Relaxed structures: P42/mnm TiO2(100) on Fm-3m BaS(100)

3 cells of TiO2(100) on 2 of BaS(100), with [010] along [011]; the film is strained by +1.8% and −1.5% in the plane and +0.0% along its normal. The learned potential PET-MAD placed the film on the substrate, for up to three pairs of terminations. DFT then relaxed up to 6 Å on each side of the interface, with the rest of the substrate held and the rest of the film rigid, and the same atoms of each slab alone.

The interface (12 Ba, 48 O, 12 S and 24 Ti atoms), relaxed in r2SCAN+rVV10:
96
Lattice="4.517 0 0 0 9.034 0 0 0 50.4" pbc="T T F"
S 0.002 0.002 7.001
Ba 2.262 2.259 6.995
S 0.002 4.519 7.001
Ba 2.262 6.776 6.995
Ba 0.004 0.004 10.135
S 2.26 2.264 10.126
Ba 0.004 4.521 10.135
S 2.26 6.781 10.126
S 0 0 13.343
Ba 2.259 2.259 13.343
S 0 4.517 13.343
Ba 2.259 6.775 13.343
Ba 0 0 16.537
S 2.259 2.259 16.537
Ba 0 4.517 16.537
S 2.259 6.775 16.537
S 4.507 0.002 19.703
Ba 2.243 2.271 19.771
S 4.504 4.517 19.801
Ba 2.243 6.764 19.768
Ba 4.464 0 22.842
S 2.249 2.22 23.005
Ba 4.475 4.52 23.05
S 2.249 6.815 22.989
O 0.49 0.013 25.439
O 0.441 3.105 25.501
O 0.443 5.962 25.501
Ti 1.102 1.568 26.284
Ti 1.101 7.496 26.292
Ti 1.11 4.533 26.5
O 2.283 0.015 27.096
O 2.281 3.013 27.134
O 2.281 6.052 27.136
O 4.462 1.529 27.735
O 4.462 7.535 27.739
O 4.443 4.533 27.846
Ti 3.436 0.017 28.527
Ti 3.406 3.002 28.644
Ti 3.405 6.063 28.647
O 2.586 1.51 29.475
O 2.555 4.532 29.483
O 2.586 7.556 29.476
O 0.333 0.016 30.027
O 0.314 3.022 30.038
O 0.313 6.043 30.038
Ti 1.179 1.517 30.916
Ti 1.179 4.528 30.916
Ti 1.179 7.539 30.916
O 2.058 0.015 31.817
O 2.058 3.027 31.817
O 2.058 6.038 31.817
O 4.315 1.523 32.309
O 4.315 4.534 32.309
O 4.315 7.545 32.309
Ti 3.438 0.011 33.21
Ti 3.438 3.022 33.21
Ti 3.438 6.034 33.21
O 2.56 1.513 34.113
O 2.56 4.524 34.113
O 2.56 7.536 34.113
O 0.301 0.007 34.605
O 0.301 3.018 34.605
O 0.301 6.03 34.605
Ti 1.179 1.517 35.505
Ti 1.179 4.528 35.505
Ti 1.179 7.539 35.505
O 2.058 0.015 36.406
O 2.058 3.027 36.406
O 2.058 6.038 36.406
O 4.315 1.523 36.898
O 4.315 4.534 36.898
O 4.315 7.545 36.898
Ti 3.438 0.011 37.798
Ti 3.438 3.022 37.798
Ti 3.438 6.034 37.798
O 2.607 1.521 38.699
O 2.607 4.533 38.699
O 2.607 7.544 38.699
O 0.338 0.016 39.221
O 0.338 3.027 39.221
O 0.338 6.038 39.221
Ti 1.141 1.521 40.104
Ti 1.141 4.532 40.104
Ti 1.141 7.544 40.104
O 2.176 0.014 40.974
O 2.176 3.025 40.974
O 2.176 6.037 40.974
O 0.024 1.523 41.569
O 0.024 4.534 41.569
O 0.024 7.546 41.569
Ti 3.346 0.008 42.361
Ti 3.346 3.019 42.361
Ti 3.346 6.031 42.361
O 2.84 1.518 43.307
O 2.84 4.53 43.307
O 2.84 7.541 43.307

The strained slab of P42/mnm TiO2(100) alone (48 O and 24 Ti atoms), relaxed in r2SCAN+rVV10:
72
Lattice="4.517 0 0 0 9.034 0 0 0 32" pbc="T T F"
O 0.532 0.017 7.052
O 0.532 3.028 7.052
O 0.532 6.04 7.052
Ti 1.042 1.522 7.995
Ti 1.042 4.533 7.995
Ti 1.042 7.545 7.995
O 2.227 0.018 8.793
O 2.227 3.029 8.793
O 2.227 6.041 8.793
O 4.389 1.523 9.389
O 4.389 4.534 9.389
O 4.389 7.546 9.389
Ti 3.36 0.017 10.251
Ti 3.36 3.028 10.251
Ti 3.36 6.039 10.251
O 2.544 1.523 11.136
O 2.544 4.534 11.136
O 2.544 7.546 11.136
O 0.29 0.018 11.664
O 0.29 3.029 11.664
O 0.29 6.04 11.664
Ti 1.135 1.519 12.557
Ti 1.135 4.53 12.557
Ti 1.135 7.542 12.557
O 2.013 0.018 13.458
O 2.013 3.029 13.458
O 2.013 6.04 13.458
O 4.27 1.525 13.951
O 4.27 4.537 13.951
O 4.27 7.548 13.951
Ti 3.393 0.014 14.851
Ti 3.393 3.025 14.851
Ti 3.393 6.036 14.851
O 2.515 1.515 15.754
O 2.515 4.527 15.754
O 2.515 7.538 15.754
O 0.256 0.009 16.246
O 0.256 3.021 16.246
O 0.256 6.032 16.246
Ti 1.135 1.519 17.146
Ti 1.135 4.53 17.146
Ti 1.135 7.542 17.146
O 2.013 0.018 18.047
O 2.013 3.029 18.047
O 2.013 6.04 18.047
O 4.27 1.525 18.539
O 4.27 4.537 18.539
O 4.27 7.548 18.539
Ti 3.393 0.014 19.44
Ti 3.393 3.025 19.44
Ti 3.393 6.036 19.44
O 2.562 1.524 20.341
O 2.562 4.535 20.341
O 2.562 7.546 20.341
O 0.293 0.018 20.862
O 0.293 3.029 20.862
O 0.293 6.041 20.862
Ti 1.097 1.523 21.745
Ti 1.097 4.535 21.745
Ti 1.097 7.546 21.745
O 2.131 0.017 22.615
O 2.131 3.028 22.615
O 2.131 6.039 22.615
O 4.496 1.525 23.21
O 4.496 4.537 23.21
O 4.496 7.548 23.21
Ti 3.301 0.01 24.002
Ti 3.301 3.022 24.002
Ti 3.301 6.033 24.002
O 2.796 1.521 24.948
O 2.796 4.532 24.948
O 2.796 7.544 24.948
